Relaxed structures from a DFT study of an O vacancy near the interface of Al2O3 on GaN(0001)

They can include metastable forms and reference structures, such as a clean host or a free molecule. Learned potentials proposed many of the starting structures, and made any amorphous part.

A periodic cell (Al52Ga75H4N75O78), relaxed in r2SCAN:
284
Lattice="11.4785 0 0 -0.4415 11.47 0 -0.3313 -0.3754 23.6772" pbc="T T T"
N 7.863 5.503 0.044
N 0.796 10.093 0.031
N 8.742 2.458 0.111
N 2.533 4.007 0.098
N 10.953 4.796 0.095
N 6.541 0.176 0.234
N 0.339 1.691 0.189
N 4.751 6.269 0.165
N 6.963 8.556 0.152
N 3.906 9.37 0.191
N 1.687 7.068 0.251
N 10.044 7.84 0.298
N 9.153 10.886 0.296
Ga 5.162 1.489 0.672
Ga 2.161 2.195 0.703
Ga 7.359 3.743 0.67
Ga 2.545 10.631 0.742
Ga 10.478 3.023 0.751
Ga 4.319 4.474 0.755
Ga 1.217 5.247 0.789
Ga 9.581 6.005 0.793
Ga 6.557 6.751 0.771
Ga 3.484 7.574 0.813
Ga 0.344 8.363 0.829
Ga 5.672 9.832 0.825
Ga 10.967 11.341 0.794
Ga 8.302 0.737 0.852
Ga 8.683 9.082 0.891
N 5.185 1.447 2.667
N 2.114 2.206 2.676
N 10.504 2.979 2.712
N 7.397 3.734 2.676
N 4.31 4.496 2.719
N 1.227 5.27 2.738
N 9.614 6.02 2.75
N 6.53 6.794 2.734
N 2.54 10.629 2.71
N 10.955 11.381 2.74
N 8.287 0.698 2.781
N 3.438 7.569 2.754
N 0.355 8.339 2.767
N 8.722 9.096 2.814
N 5.649 9.862 2.763
Ga 3.433 0.942 3.343
Ga 5.642 3.22 3.332
Ga 6.507 0.192 3.368
Ga 0.353 1.705 3.353
Ga 8.73 2.492 3.364
Ga 2.548 3.983 3.354
Ga 10.943 4.755 3.379
Ga 7.842 5.504 3.353
Ga 4.763 6.279 3.356
Ga 1.672 7.049 3.386
Ga 10.06 7.807 3.384
Ga 6.954 8.574 3.405
Ga 3.869 9.364 3.368
Ga 0.797 10.119 3.401
Ga 9.18 10.89 3.396
N 6.514 0.187 5.321
N 3.424 0.941 5.308
N 0.347 1.699 5.317
N 8.741 2.474 5.327
N 5.643 3.227 5.297
N 2.539 3.988 5.319
N 10.943 4.753 5.337
N 7.848 5.521 5.309
N 4.756 6.295 5.312
N 1.662 7.048 5.338
N 10.062 7.813 5.337
N 6.962 8.595 5.349
N 3.864 9.364 5.324
N 0.785 10.113 5.349
N 9.183 10.888 5.348
Ga 7.407 3.742 5.946
Ga 4.314 4.504 5.922
Ga 6.53 6.8 5.942
Ga 3.429 7.574 5.945
Ga 11.389 -0.077 5.989
Ga 8.284 0.686 5.96
Ga 5.184 1.452 5.953
Ga 2.104 2.206 5.971
Ga 10.509 2.969 5.975
Ga 1.224 5.266 5.981
Ga 9.611 6.029 5.957
Ga 0.343 8.327 5.982
Ga 8.744 9.096 5.967
Ga 5.63 9.876 5.962
Ga 2.545 10.636 5.978
N 8.281 0.673 7.918
N 5.171 1.455 7.908
N 2.097 2.205 7.939
N 10.518 2.959 7.94
N 7.413 3.744 7.899
N 4.314 4.516 7.87
N 9.607 6.028 7.908
N 6.539 6.819 7.887
N 3.421 7.584 7.895
N 0.345 8.322 7.939
N 8.761 9.096 7.918
N 5.624 9.888 7.915
N 2.534 10.64 7.935
N -0.078 -0.086 7.95
N 1.216 5.266 7.956
Ga 8.736 2.456 8.533
Ga 5.636 3.241 8.501
Ga 2.57 3.987 8.537
Ga 7.843 5.536 8.543
Ga 4.764 6.312 8.474
Ga 6.974 8.62 8.508
Ga 3.857 9.364 8.55
Ga 6.503 0.205 8.567
Ga 3.419 0.942 8.594
Ga 0.349 1.679 8.623
Ga 10.903 4.759 8.574
Ga 1.675 7.064 8.569
Ga 10.062 7.794 8.576
Ga 0.788 10.093 8.607
Ga 9.186 10.884 8.567
N 5.638 3.258 10.437
N 4.774 6.336 10.391
N 6.982 8.667 10.439
N 6.467 0.25 10.534
N 8.74 2.453 10.473
N 2.603 3.987 10.502
N 7.815 5.54 10.502
N 10.064 7.765 10.528
N 3.841 9.374 10.5
N 9.203 10.893 10.514
N 3.392 0.947 10.575
N 0.346 1.65 10.63
N 10.874 4.76 10.551
N 1.692 7.042 10.551
N 0.802 10.041 10.579
Ga 7.408 3.733 11.033
Ga 1.223 5.232 10.999
Ga 10.473 2.947 11.13
Ga 4.383 4.578 11.052
Ga 6.505 6.865 11.056
Ga 3.481 7.576 11.111
Ga 8.763 9.112 11.081
Ga 5.628 9.906 11.071
Ga 8.277 0.675 11.177
Ga 5.139 1.543 11.165
Ga 2.103 2.246 11.218
Ga 0.333 8.252 11.232
Ga 2.537 10.622 11.214
Ga 9.528 6.035 11.278
Ga -0.53 11.284 11.268
H 8.302 0.614 12.71
O 1.164 5.042 12.831
O 6.567 7.365 12.817
O 7.37 3.39 12.866
O 4.851 4.831 12.862
O 3.84 7.431 12.915
O 9.038 8.966 12.909
O 5.319 9.904 12.888
O 4.754 2.091 12.978
O 1.906 2.492 13.111
O 10.433 3.012 13.054
O 8.992 6.139 13.114
O 0.224 7.899 13.131
O -0.3 10.719 13.068
O 2.571 10.901 13.154
Al 5.713 3.453 13.738
Al 8.114 7.665 13.654
Al 0.55 3.598 13.782
Al 5.279 8.27 13.82
Al 8.788 2.909 13.88
Al 0.847 6.421 13.9
Al 3.99 5.969 13.973
Al 4.195 10.74 13.979
Al 10.52 9.17 14.06
Al 3.333 2.178 14.201
Al 1.039 11.13 14.233
O 8.689 1.329 14.729
O -0.36 5.429 14.729
O 2.39 6.21 14.801
O 4.145 3.75 14.944
Al 9.339 5.758 14.914
O 6.953 8.583 14.861
O 5.527 0.436 14.959
O 4.233 9.316 15.007
O 5.095 6.792 15.055
O 9.607 7.663 15.089
O 0.469 0.823 15.165
O 6.676 2.968 15.213
O 9.032 4.006 15.19
O 0.708 9.652 15.213
O 9.453 10.243 15.205
Al 10.169 0.492 15.365
Al 7.051 1.141 15.548
O 0.858 3.411 15.52
O 7.531 5.908 15.622
Al 7.986 9.586 15.941
Al 6.502 7.275 16.136
Al 7.505 4.198 16.308
Al 4.549 0.881 16.51
Al -0.113 4.806 16.453
O 7.264 11.058 16.521
Al 2.34 6.43 16.563
Al 0.578 1.988 16.66
Al 4.362 3.994 16.702
Al 4.025 9.107 16.707
O 10.329 1.353 16.871
O 9.741 5.759 16.935
O 2.503 8.179 16.869
Al 0.977 9.186 16.887
O 0.729 6.205 17.034
Al 9.649 7.539 17.033
O 7.984 8.222 17.09
O 6.188 1.418 17.164
O 3.857 2.398 17.282
O 5.311 8.014 17.35
O 5.947 4.527 17.361
O 3.276 5.22 17.439
O 10.794 8.862 17.415
O 3.969 10.756 17.427
O -0.197 3.473 17.672
O 8.497 3.763 17.794
Al 7.187 0.347 18.051
O 1.527 1.394 18.093
Al 9.635 2.451 18.061
O 1.568 9.891 18.471
Al 9.089 5.314 18.678
O 8.514 1.168 18.759
Al 3.298 2.336 18.958
O 9.73 7.192 18.979
Al 5.072 7.664 19.073
Al 10.273 9.281 19.096
Al 1.522 -0.001 19.21
Al 5.905 4.635 19.189
O 5.91 10.791 19.222
O 2.114 3.673 19.343
O 8.68 10.091 19.345
Al 4.092 10.665 19.348
O -0.632 10.998 19.294
Al 2.93 5.309 19.378
O 3.747 8.82 19.386
Al 0.284 3.444 19.461
O 4.657 6.004 19.452
O 1.696 6.646 19.492
O 3.403 0.62 19.594
O 10.571 2.134 19.605
O 10.657 4.921 19.61
Al 1.944 8.452 19.64
Al 9.856 0.467 19.699
O 4.809 3.277 19.674
O 7.545 5.205 19.698
Al -0.176 6.65 19.81
O 6.497 8.091 19.941
Al 7.107 9.685 19.866
O 0.12 8.506 20.065
O 1.577 -0.263 21.133
O 6.723 2.069 21.35
O 3.049 5.121 21.311
O 3.982 10.624 21.313
O 9.297 0.602 21.426
O 0.552 3.605 21.352
O 5.814 4.769 21.542
O 2.044 8.673 21.461
O 3.412 2.287 21.563
Al 5.241 2.942 21.552
O 8.946 3.851 21.595
Al 7.606 5.131 21.639
O 10.824 6.362 21.582
O 7.232 9.754 21.637
Al 3.17 0.463 21.672
O 8.031 6.922 21.726
O 4.825 7.648 21.741
O 10.028 9.268 21.742
Al 0.473 9.599 21.753
Al 8.343 2.125 21.894
Al 2.245 3.638 21.892
Al 10.602 4.543 21.856
Al 6.632 8.064 21.888
Al 4.482 5.895 21.973
Al 3.666 9.012 22.015
Al 9.638 7.533 22.148
Al 8.754 10.465 22.158
H -0.007 1.297 22.845
H 6.247 -0.224 22.889
H 1.343 6.719 22.908
N 3.095 0.512 23.651
N 5.263 2.869 23.657

A periodic cell (Al52Ga75H4N75O78, charge +1, net moment 1 μB), relaxed in r2SCAN:
284
Lattice="11.4785 0 0 -0.4415 11.47 0 -0.3313 -0.3754 23.6772" pbc="T T T"
N 7.861 5.499 0.039
N 0.798 10.091 0.031
N 8.741 2.454 0.111
N 2.534 4.004 0.103
N 10.953 4.793 0.105
N 6.542 0.172 0.235
N 0.339 1.69 0.192
N 4.752 6.263 0.166
N 6.963 8.552 0.155
N 3.907 9.364 0.196
N 1.687 7.065 0.253
N 10.045 7.838 0.299
N 9.156 10.884 0.301
Ga 5.164 1.486 0.676
Ga 2.16 2.192 0.71
Ga 7.359 3.74 0.671
Ga 2.545 10.627 0.747
Ga 10.477 3.019 0.757
Ga 4.32 4.469 0.759
Ga 1.218 5.246 0.796
Ga 9.579 6.004 0.796
Ga 6.557 6.748 0.774
Ga 3.483 7.569 0.819
Ga 0.345 8.361 0.832
Ga 5.672 9.829 0.83
Ga 10.97 11.34 0.798
Ga 8.302 0.734 0.856
Ga 8.683 9.08 0.895
N 5.184 1.449 2.668
N 2.112 2.207 2.68
N 10.502 2.98 2.715
N 7.395 3.736 2.675
N 4.309 4.497 2.721
N 1.226 5.272 2.742
N 6.528 6.795 2.735
N 2.54 10.63 2.712
N 10.954 11.382 2.743
N 8.286 0.699 2.784
N 9.612 6.022 2.751
N 3.436 7.57 2.758
N 0.354 8.341 2.77
N 8.72 9.097 2.817
N 5.647 9.863 2.766
Ga 3.432 0.943 3.345
Ga 5.641 3.222 3.333
Ga 6.505 0.193 3.369
Ga 0.351 1.706 3.355
Ga 8.727 2.494 3.364
Ga 2.547 3.985 3.356
Ga 10.94 4.757 3.379
Ga 7.84 5.506 3.354
Ga 4.761 6.281 3.358
Ga 1.671 7.052 3.389
Ga 10.059 7.81 3.385
Ga 6.952 8.576 3.406
Ga 3.867 9.365 3.37
Ga 0.795 10.121 3.403
Ga 9.178 10.892 3.396
N 6.51 0.193 5.324
N 3.421 0.947 5.311
N 0.344 1.704 5.32
N 8.737 2.48 5.327
N 5.639 3.233 5.299
N 2.536 3.994 5.321
N 10.939 4.76 5.337
N 7.844 5.528 5.311
N 4.753 6.303 5.315
N 1.659 7.055 5.342
N 10.059 7.82 5.339
N 3.861 9.371 5.327
N 9.18 10.893 5.349
N 6.958 8.601 5.352
N 0.783 10.119 5.352
Ga 7.403 3.749 5.943
Ga 4.311 4.511 5.918
Ga 6.526 6.806 5.942
Ga 3.426 7.583 5.946
Ga 11.386 -0.072 5.987
Ga 8.281 0.693 5.955
Ga 5.181 1.459 5.951
Ga 2.1 2.212 5.968
Ga 10.504 2.976 5.969
Ga 1.22 5.273 5.977
Ga 9.607 6.035 5.953
Ga 0.34 8.334 5.982
Ga 8.739 9.102 5.964
Ga 5.626 9.882 5.961
Ga 2.542 10.642 5.977
N 8.277 0.684 7.917
N 5.165 1.467 7.912
N 2.091 2.215 7.941
N 10.512 2.969 7.938
N 7.408 3.754 7.899
N 4.309 4.528 7.869
N 9.603 6.038 7.907
N 6.533 6.83 7.889
N 3.417 7.6 7.9
N 0.339 8.335 7.943
N 8.753 9.104 7.919
N 5.617 9.899 7.919
N 2.53 10.651 7.94
N -0.084 -0.08 7.953
N 1.211 5.279 7.955
Ga 8.73 2.466 8.525
Ga 5.632 3.256 8.494
Ga 2.565 4 8.525
Ga 7.838 5.547 8.536
Ga 4.757 6.324 8.47
Ga 6.967 8.631 8.504
Ga 6.5 0.216 8.559
Ga 3.413 0.953 8.586
Ga 0.339 1.688 8.61
Ga 10.898 4.769 8.566
Ga 1.671 7.076 8.563
Ga 10.055 7.804 8.57
Ga 3.853 9.38 8.552
Ga 0.785 10.103 8.604
Ga 9.177 10.891 8.558
N 5.632 3.279 10.436
N 4.762 6.354 10.393
N 6.969 8.683 10.441
N 6.463 0.267 10.531
N 8.733 2.467 10.468
N 2.596 4.003 10.491
N 10.868 4.77 10.547
N 7.808 5.556 10.498
N 1.688 7.06 10.548
N 10.057 7.776 10.527
N 3.836 9.403 10.519
N 9.188 10.899 10.51
N 3.386 0.967 10.584
N 0.332 1.656 10.623
N 0.803 10.056 10.591
Ga 7.406 3.749 11.023
Ga 4.372 4.596 11.042
Ga 1.217 5.25 10.984
Ga 6.495 6.88 11.041
Ga 5.14 1.562 11.14
Ga 10.465 2.959 11.12
Ga 3.473 7.599 11.104
Ga 8.751 9.119 11.076
Ga 5.627 9.928 11.075
Ga -0.107 -0.179 11.246
Ga 8.272 0.691 11.168
Ga 2.081 2.267 11.184
Ga 0.324 8.261 11.224
Ga 2.532 10.653 11.212
Ga 9.523 6.043 11.269
H 8.293 0.637 12.702
O 1.162 5.066 12.815
O 6.544 7.366 12.809
O 7.37 3.406 12.864
O 4.821 4.841 12.871
O 3.84 7.493 12.914
O 9.007 8.948 12.907
O 5.335 9.959 12.911
O 4.769 2.112 12.972
O 10.428 3.007 13.049
O 1.888 2.538 13.082
O 8.981 6.124 13.113
O 0.205 7.897 13.127
O -0.352 10.689 13.05
O 2.56 10.988 13.244
Al 8.092 7.638 13.64
Al 5.738 3.48 13.731
Al 0.517 3.648 13.781
Al 5.293 8.298 13.827
Al 8.788 2.9 13.869
Al 3.987 6.028 13.947
Al 0.841 6.428 13.896
Al 4.201 10.757 14.001
Al 3.338 2.333 14.086
Al 10.478 9.122 14.051
Al 0.967 11.05 14.191
O 8.679 1.316 14.726
O -0.358 5.387 14.702
O 2.395 6.213 14.78
Al 9.336 5.742 14.912
O 6.955 8.572 14.852
O 4.149 3.73 14.951
O 4.259 9.349 15.034
O 5.371 0.528 15.051
O 5.088 6.811 15.056
O 9.614 7.65 15.081
O 0.527 0.796 15.156
O 6.666 2.957 15.216
O 9.022 3.991 15.183
O 0.713 9.609 15.206
O 9.459 10.24 15.202
Al 10.193 0.49 15.336
O 0.884 3.403 15.506
Al 7.042 1.152 15.553
O 7.523 5.894 15.618
Al 7.993 9.571 15.925
Al 6.506 7.268 16.139
Al 7.512 4.186 16.316
Al -0.102 4.805 16.449
Al 2.358 6.421 16.545
O 7.214 11.032 16.476
Al 4.687 0.872 16.706
Al 0.601 1.99 16.653
Al 4.369 3.981 16.705
Al 4.043 9.093 16.731
O 10.355 1.368 16.828
O 9.748 5.746 16.915
O 2.527 8.166 16.858
Al 0.979 9.143 16.883
O 0.73 6.233 16.977
Al 9.655 7.526 17.035
O 7.989 8.212 17.076
O 6.287 1.436 17.229
O 3.867 2.354 17.26
O 5.951 4.503 17.363
O 3.268 5.193 17.422
O 5.326 8.002 17.36
O 10.792 8.855 17.406
O 3.995 10.744 17.465
O -0.169 3.471 17.663
O 8.517 3.75 17.791
Al 9.669 2.446 18.048
Al 7.266 0.294 18.062
O 1.56 1.368 18.064
O 1.575 9.866 18.455
O 8.576 1.145 18.736
Al 9.093 5.304 18.677
Al 3.294 2.324 18.965
O 9.73 7.18 18.964
Al 5.081 7.649 19.085
Al 10.283 9.278 19.088
Al 1.544 -0.022 19.196
Al 5.907 4.622 19.199
O 5.941 10.772 19.227
O 2.117 3.662 19.326
O 8.687 10.082 19.319
O -0.614 10.99 19.284
Al 2.933 5.297 19.381
O 4.655 5.989 19.434
O 3.757 8.81 19.387
Al 4.123 10.645 19.403
Al 0.293 3.458 19.467
O 1.695 6.633 19.472
O 3.425 0.604 19.582
O 10.608 2.129 19.593
O 10.665 4.922 19.587
Al 1.948 8.438 19.64
Al 9.894 0.47 19.712
O 4.803 3.261 19.654
O 7.551 5.195 19.691
Al -0.179 6.645 19.813
O 6.508 8.071 19.946
Al 7.132 9.656 19.874
O 0.123 8.494 20.057
O 1.592 -0.275 21.121
O 6.728 2.065 21.336
O 0.559 3.618 21.349
O 3.054 5.11 21.304
O 3.989 10.613 21.324
O 9.308 0.599 21.424
O 5.814 4.759 21.522
O 2.048 8.662 21.457
O 3.408 2.279 21.551
Al 5.244 2.93 21.556
O 8.955 3.845 21.591
Al 7.611 5.124 21.64
O 10.819 6.354 21.578
O 7.25 9.74 21.639
Al 3.169 0.456 21.688
O 8.036 6.914 21.726
O 4.827 7.637 21.737
O 10.034 9.266 21.736
Al 0.478 9.593 21.756
Al 8.345 2.121 21.898
Al 2.247 3.634 21.904
Al 10.605 4.538 21.878
Al 6.637 8.053 21.899
Al 4.484 5.884 21.979
Al 3.666 8.996 22.027
Al 9.64 7.53 22.151
Al 8.763 10.463 22.166
H -0.008 1.296 22.847
H 6.249 -0.228 22.891
H 1.343 6.715 22.91
N 5.263 2.865 23.65
N 3.096 0.509 23.654

A periodic cell (Al52Ga75H4N75O78, charge +2), relaxed in r2SCAN:
284
Lattice="11.4785 0 0 -0.4415 11.47 0 -0.3313 -0.3754 23.6772" pbc="T T T"
N 7.862 5.488 0.039
N 0.804 10.085 0.028
N 8.742 2.445 0.112
N 2.54 3.996 0.116
N 10.958 4.787 0.108
N 6.545 0.163 0.234
N 0.341 1.684 0.192
N 4.758 6.251 0.173
N 6.965 8.539 0.164
N 3.912 9.354 0.202
N 1.691 7.059 0.256
N 10.05 7.834 0.299
N 9.16 10.874 0.305
Ga 5.167 1.478 0.679
Ga 2.16 2.184 0.715
Ga 7.361 3.73 0.674
Ga 2.549 10.619 0.749
Ga 10.477 3.013 0.757
Ga 4.326 4.459 0.767
Ga 1.221 5.241 0.801
Ga 9.581 6 0.794
Ga 6.56 6.738 0.784
Ga 3.486 7.56 0.822
Ga 0.348 8.357 0.833
Ga 5.676 9.822 0.834
Ga 10.974 11.334 0.798
Ga 8.304 0.725 0.856
Ga 8.686 9.071 0.899
N 5.179 1.451 2.668
N 2.105 2.207 2.683
N 10.493 2.981 2.714
N 7.388 3.736 2.676
N 4.303 4.498 2.727
N 1.219 5.274 2.745
N 9.603 6.025 2.749
N 6.522 6.795 2.74
N 2.534 10.631 2.713
N 10.947 11.382 2.742
N 8.279 0.699 2.783
N 3.432 7.57 2.759
N 0.348 8.344 2.769
N 8.714 9.097 2.819
N 5.642 9.865 2.77
Ga 3.426 0.944 3.34
Ga 5.635 3.223 3.334
Ga 6.499 0.196 3.369
Ga 0.34 1.707 3.35
Ga 8.719 2.495 3.361
Ga 2.539 3.987 3.353
Ga 10.93 4.759 3.373
Ga 7.833 5.507 3.354
Ga 4.754 6.283 3.359
Ga 1.664 7.057 3.385
Ga 10.052 7.811 3.384
Ga 6.946 8.578 3.406
Ga 3.861 9.367 3.367
Ga 0.788 10.124 3.4
Ga 9.171 10.894 3.393
N 6.495 0.206 5.327
N 3.409 0.956 5.307
N 0.321 1.711 5.315
N 8.718 2.49 5.325
N 5.623 3.245 5.302
N 2.518 4.004 5.32
N 10.917 4.768 5.332
N 7.827 5.537 5.311
N 4.737 6.315 5.318
N 1.644 7.07 5.338
N 10.044 7.829 5.34
N 3.846 9.383 5.325
N 9.163 10.903 5.348
N 6.943 8.611 5.354
N 0.766 10.13 5.351
Ga 5.165 1.474 5.947
Ga 2.078 2.217 5.946
Ga 7.387 3.76 5.938
Ga 4.293 4.524 5.91
Ga 9.588 6.046 5.947
Ga 6.511 6.817 5.939
Ga 3.409 7.597 5.937
Ga 11.367 -0.065 5.98
Ga 8.267 0.705 5.952
Ga 10.483 2.985 5.961
Ga 1.195 5.289 5.955
Ga 0.323 8.347 5.976
Ga 8.724 9.113 5.96
Ga 5.611 9.894 5.951
Ga 2.525 10.653 5.967
N 8.257 0.705 7.919
N 5.141 1.497 7.918
N 2.055 2.219 7.918
N 10.478 2.984 7.936
N 7.382 3.773 7.899
N 4.276 4.554 7.869
N 1.171 5.307 7.929
N 9.572 6.056 7.904
N 6.512 6.849 7.893
N 3.393 7.628 7.899
N 0.316 8.356 7.943
N 8.73 9.123 7.918
N 5.597 9.921 7.913
N 2.505 10.671 7.935
N -0.112 -0.07 7.952
Ga 6.479 0.239 8.541
Ga 8.697 2.488 8.531
Ga 5.607 3.29 8.485
Ga 2.507 4.013 8.462
Ga 10.867 4.786 8.547
Ga 7.814 5.56 8.536
Ga 4.733 6.355 8.451
Ga 1.645 7.095 8.546
Ga 6.945 8.654 8.493
Ga 3.833 9.411 8.539
Ga 3.385 0.974 8.564
Ga 0.302 1.7 8.588
Ga 10.03 7.822 8.559
Ga 0.763 10.123 8.6
Ga 9.151 10.909 8.558
N 5.584 3.352 10.449
N 2.5 4.008 10.409
N 4.732 6.399 10.391
N 6.943 8.716 10.436
N 6.434 0.305 10.514
N 8.682 2.5 10.486
N 10.828 4.786 10.529
N 7.775 5.57 10.51
N 1.666 7.084 10.539
N 10.028 7.795 10.52
N 3.819 9.456 10.511
N 9.154 10.922 10.519
N 3.354 1.003 10.579
N 0.276 1.664 10.613
N 0.785 10.085 10.602
Ga 4.245 4.65 10.921
Ga 1.169 5.275 10.962
Ga 6.478 6.915 11.011
Ga 5.116 1.604 11.082
Ga 2.011 2.279 11.123
Ga 10.426 2.982 11.11
Ga 7.361 3.776 11.068
Ga 3.442 7.657 11.078
Ga 8.726 9.138 11.072
Ga 5.607 9.969 11.067
Ga -0.141 -0.164 11.249
Ga 8.238 0.716 11.169
Ga 0.297 8.282 11.202
Ga 2.516 10.692 11.213
Ga 9.501 6.056 11.253
H 8.211 0.674 12.706
O 3.964 4.832 12.798
O 1.052 5.114 12.792
O 6.523 7.35 12.797
O 4.793 2.213 12.918
O 7.372 3.377 12.949
O 3.828 7.671 12.891
O 8.984 8.95 12.906
O 5.384 10.027 12.918
O 1.898 2.66 13.044
O 10.422 2.991 13.047
O 8.973 6.109 13.108
O 0.167 7.927 13.107
O -0.377 10.711 13.066
O 2.583 11.023 13.299
Al 3.457 3.272 13.515
Al 8.085 7.618 13.618
Al 0.463 3.693 13.782
Al 5.333 8.363 13.819
Al 8.838 2.841 13.93
Al 3.854 6.235 13.899
Al 0.764 6.462 13.889
Al 5.931 3.101 13.972
Al 10.461 9.11 14.04
Al 4.237 10.803 14.011
Al 0.984 10.997 14.171
O 8.778 1.225 14.734
O -0.377 5.396 14.722
O 2.318 6.273 14.777
O 6.976 8.545 14.849
O 4.448 3.722 14.947
Al 9.317 5.731 14.912
O 5.07 6.83 14.991
O 4.311 9.396 15.05
O 5.396 0.591 15.076
O 9.599 7.634 15.081
O 0.656 0.774 15.179
O 9.088 3.966 15.215
O 0.734 9.571 15.196
O 9.511 10.205 15.227
Al 10.309 0.443 15.339
O 6.889 2.796 15.375
O 0.888 3.421 15.492
O 7.507 5.832 15.602
Al 7.18 1.012 15.658
Al 8.059 9.492 15.934
Al 6.501 7.223 16.117
Al 7.607 4.16 16.394
Al -0.117 4.794 16.462
O 7.274 10.939 16.524
Al 2.34 6.407 16.561
Al 0.661 2.002 16.651
Al 4.446 3.973 16.719
Al 4.062 9.076 16.737
Al 4.809 0.85 16.784
O 10.432 1.35 16.817
O 2.543 8.15 16.849
O 9.73 5.718 16.931
Al 0.99 9.121 16.881
O 0.717 6.216 17.008
Al 9.671 7.489 17.07
O 7.994 8.141 17.082
O 3.914 2.319 17.197
O 6.385 1.342 17.32
O 5.332 7.957 17.341
O 6.018 4.464 17.393
O 3.296 5.166 17.363
O 10.801 8.832 17.405
O 4.031 10.723 17.475
O -0.125 3.455 17.671
O 8.585 3.713 17.849
Al 7.368 0.196 18.139
O 1.628 1.361 18.056
Al 9.746 2.412 18.061
O 1.597 9.848 18.442
O 8.662 1.115 18.741
Al 9.119 5.283 18.721
Al 3.295 2.293 18.918
O 9.754 7.157 18.979
Al 5.099 7.619 19.075
Al 10.309 9.263 19.092
Al 1.582 -0.041 19.194
Al 5.929 4.597 19.239
O 2.144 3.651 19.3
O 8.7 10.053 19.292
O 5.979 10.704 19.262
O -0.582 10.97 19.277
Al 2.959 5.272 19.396
O 4.666 5.96 19.41
O 3.782 8.791 19.377
Al 4.159 10.621 19.427
Al 0.334 3.458 19.483
O 1.729 6.615 19.469
O 3.463 0.585 19.572
O 10.685 2.104 19.607
O 4.801 3.235 19.63
O 10.699 4.908 19.598
Al 1.976 8.423 19.639
Al 9.957 0.464 19.747
O 7.574 5.175 19.709
Al -0.146 6.631 19.822
O 6.526 8.007 19.949
Al 7.173 9.577 19.885
O 0.151 8.477 20.05
O 1.617 -0.289 21.112
O 6.741 2.055 21.325
O 3.076 5.087 21.306
O 4.005 10.596 21.333
O 9.326 0.582 21.433
O 0.59 3.62 21.355
O 5.822 4.739 21.499
O 2.068 8.648 21.455
O 3.423 2.262 21.56
Al 5.247 2.905 21.555
O 8.976 3.827 21.593
O 10.841 6.345 21.583
O 7.282 9.694 21.64
Al 3.185 0.444 21.699
Al 7.627 5.105 21.654
O 8.054 6.892 21.736
O 4.837 7.616 21.74
O 10.053 9.257 21.721
Al 0.499 9.582 21.757
Al 8.353 2.109 21.903
Al 2.269 3.618 21.925
Al 10.626 4.529 21.885
Al 6.648 8.02 21.918
Al 4.496 5.865 21.992
Al 3.681 8.979 22.038
Al 9.655 7.52 22.151
Al 8.778 10.444 22.175
H -0.005 1.292 22.848
H 6.248 -0.237 22.89
H 1.346 6.708 22.912
N 5.268 2.856 23.648
N 3.099 0.5 23.659
